Relaxed surfaces of SnNi3 (P63/mmc)

Miller indices refer to the conventional cell with roughly a = 5.2 Å, c = 4.2 Å. A slab's termination, or an adsorbate's site, needn't be the most stable one. Unless it was free, the lattice is the bulk crystal's, which may come from another functional.

A (10-10) slab (12 Ni and 4 Sn atoms), relaxed in RPBE:
16
Lattice="4.2945 0 0 0 5.3616 0 0 0 22.0188" pbc="T T F"
Sn 1.074 2.681 7.094
Ni 1.074 0 7.412
Ni 3.221 1.268 7.933
Ni 3.221 4.094 7.933
Ni 1.074 1.317 9.47
Ni 1.074 4.045 9.47
Ni 3.221 0 10.166
Sn 3.221 2.681 10.215
Sn 1.074 0 11.804
Ni 1.074 2.681 11.853
Ni 3.221 1.364 12.549
Ni 3.221 3.998 12.549
Ni 1.074 1.413 14.086
Ni 1.074 3.949 14.086
Ni 3.221 2.681 14.607
Sn 3.221 0 14.925

A (10-10) slab with H added as an adsorbate (1 H, 24 Ni and 8 Sn atoms), relaxed in RPBE with the first 16 atoms held:
33
Lattice="4.2945 5.3616 0 -4.2945 5.3616 0 0 0 22.0188" pbc="T T F"
Sn 1.074 2.681 5.844
Sn 1.074 8.042 5.844
Ni -3.221 5.362 6.162
Ni 1.074 5.362 6.162
Ni -1.074 4.094 6.683
Ni 3.221 4.094 6.683
Ni -1.074 6.629 6.683
Ni 3.221 6.629 6.683
Ni -3.221 4.045 8.22
Ni 1.074 4.045 8.22
Ni -3.221 6.678 8.22
Ni 1.074 6.678 8.22
Ni -1.074 5.362 8.916
Ni 3.221 5.362 8.916
Sn -1.074 2.681 8.965
Sn -1.074 8.042 8.965
Ni 1.074 2.68 10.606
Sn -3.222 5.365 10.553
Sn 1.072 5.358 10.553
Ni 1.074 8.042 10.594
Ni -1.075 1.369 11.303
Ni -1.075 3.992 11.303
Ni -1.079 6.727 11.305
Ni -1.079 9.357 11.305
Ni 1.087 6.77 12.819
Ni 1.087 9.313 12.819
Ni 1.089 1.396 12.88
Ni 1.089 3.965 12.88
Ni -1.075 2.68 13.406
Ni -1.031 8.042 13.373
Sn -1.069 5.368 13.679
Sn 3.225 5.354 13.679
H 0.568 2.68 13.86

A (10-10) slab with H added as an adsorbate (1 H, 24 Ni and 8 Sn atoms), relaxed in RPBE with the first 16 atoms held:
33
Lattice="4.2945 5.3616 0 -4.2945 5.3616 0 0 0 22.0188" pbc="T T F"
Sn 1.074 2.681 5.844
Sn 1.074 8.042 5.844
Ni -3.221 5.362 6.162
Ni 1.074 5.362 6.162
Ni -1.074 4.094 6.683
Ni 3.221 4.094 6.683
Ni -1.074 6.629 6.683
Ni 3.221 6.629 6.683
Ni -3.221 4.045 8.22
Ni 1.074 4.045 8.22
Ni -3.221 6.678 8.22
Ni 1.074 6.678 8.22
Ni -1.074 5.362 8.916
Ni 3.221 5.362 8.916
Sn -1.074 2.681 8.965
Sn -1.074 8.042 8.965
Ni 1.074 2.681 10.606
Sn -3.221 5.363 10.55
Sn 1.074 5.361 10.55
Ni 1.074 8.042 10.591
Ni -1.074 1.37 11.308
Ni -1.074 3.992 11.308
Ni -1.074 6.731 11.308
Ni -1.073 9.354 11.308
Ni 1.074 6.781 12.822
Ni 1.074 9.304 12.821
Ni 1.074 1.378 12.874
Ni 1.074 3.984 12.874
Ni -1.06 2.681 13.401
Ni -1.087 8.043 13.401
Sn -1.074 5.362 13.682
Sn 3.221 5.362 13.682
H 1.074 2.68 13.881

A (10-10) slab with H added as an adsorbate (1 H, 24 Ni and 8 Sn atoms), relaxed in RPBE with the first 16 atoms held:
33
Lattice="4.2945 5.3616 0 -4.2945 5.3616 0 0 0 22.0188" pbc="T T F"
Sn 1.074 2.681 5.844
Sn 1.074 8.042 5.844
Ni -3.221 5.362 6.162
Ni 1.074 5.362 6.162
Ni -1.074 4.094 6.683
Ni 3.221 4.094 6.683
Ni -1.074 6.629 6.683
Ni 3.221 6.629 6.683
Ni -3.221 4.045 8.22
Ni 1.074 4.045 8.22
Ni -3.221 6.678 8.22
Ni 1.074 6.678 8.22
Ni -1.074 5.362 8.916
Ni 3.221 5.362 8.916
Sn -1.074 2.681 8.965
Sn -1.074 8.042 8.965
Ni 1.079 2.68 10.605
Sn -3.221 5.361 10.56
Sn 1.073 5.361 10.56
Ni 1.068 8.042 10.605
Ni -1.074 1.365 11.294
Ni -1.074 3.996 11.295
Ni -1.074 6.742 11.308
Ni -1.074 9.342 11.306
Ni 1.065 1.411 12.836
Ni 1.065 3.948 12.835
Ni 1.082 6.773 12.836
Ni 1.082 9.31 12.835
Ni -1.074 2.68 13.356
Ni -1.074 8.043 13.456
Sn 3.221 5.346 13.677
Sn -1.074 5.375 13.678
H -1.074 8.067 14.946

A (10-10) slab with Cl added as an adsorbate (1 Cl, 24 Ni and 8 Sn atoms), relaxed in RPBE with the first 16 atoms held:
33
Lattice="4.2945 5.3616 0 -4.2945 5.3616 0 0 0 22.0188" pbc="T T F"
Sn 1.074 2.681 5.844
Sn 1.074 8.042 5.844
Ni -3.221 5.362 6.162
Ni 1.074 5.362 6.162
Ni -1.074 4.094 6.683
Ni 3.221 4.094 6.683
Ni -1.074 6.629 6.683
Ni 3.221 6.629 6.683
Ni -3.221 4.045 8.22
Ni 1.074 4.045 8.22
Ni -3.221 6.678 8.22
Ni 1.074 6.678 8.22
Ni -1.074 5.362 8.916
Ni 3.221 5.362 8.916
Sn -1.074 2.681 8.965
Sn -1.074 8.042 8.965
Ni 1.082 2.687 10.595
Sn -3.224 5.365 10.554
Sn 1.076 5.365 10.554
Ni 1.065 8.049 10.595
Ni -1.074 1.369 11.277
Ni -1.074 3.992 11.266
Ni -1.074 6.753 11.347
Ni -1.074 9.321 11.364
Ni 1.079 1.429 12.813
Ni 1.063 3.975 12.823
Ni 1.068 6.791 12.813
Ni 1.084 9.337 12.823
Ni -1.074 2.689 13.323
Ni -1.074 8.095 13.541
Sn -1.074 5.339 13.681
Sn 3.221 5.407 13.669
Cl -1.074 7.364 15.663

A (10-10) slab with Cl added as an adsorbate (1 Cl, 24 Ni and 8 Sn atoms), relaxed in RPBE with the first 16 atoms held:
33
Lattice="4.2945 5.3616 0 -4.2945 5.3616 0 0 0 22.0188" pbc="T T F"
Sn 1.074 2.681 5.844
Sn 1.074 8.042 5.844
Ni -3.221 5.362 6.162
Ni 1.074 5.362 6.162
Ni -1.074 4.094 6.683
Ni 3.221 4.094 6.683
Ni -1.074 6.629 6.683
Ni 3.221 6.629 6.683
Ni -3.221 4.045 8.22
Ni 1.074 4.045 8.22
Ni -3.221 6.678 8.22
Ni 1.074 6.678 8.22
Ni -1.074 5.362 8.916
Ni 3.221 5.362 8.916
Sn -1.074 2.681 8.965
Sn -1.074 8.042 8.965
Ni 1.067 2.681 10.598
Sn -3.221 5.362 10.557
Sn 1.074 5.362 10.557
Ni 1.081 8.042 10.598
Ni -1.074 1.4 11.347
Ni -1.074 3.961 11.347
Ni -1.074 6.731 11.274
Ni -1.074 9.353 11.274
Ni 1.072 1.411 12.821
Ni 1.072 3.95 12.821
Ni 1.075 6.773 12.822
Ni 1.075 9.312 12.822
Ni -1.075 8.042 13.327
Ni -1.075 2.681 13.556
Sn 3.219 5.329 13.658
Sn -1.075 5.394 13.658
Cl -1.085 2.681 15.744
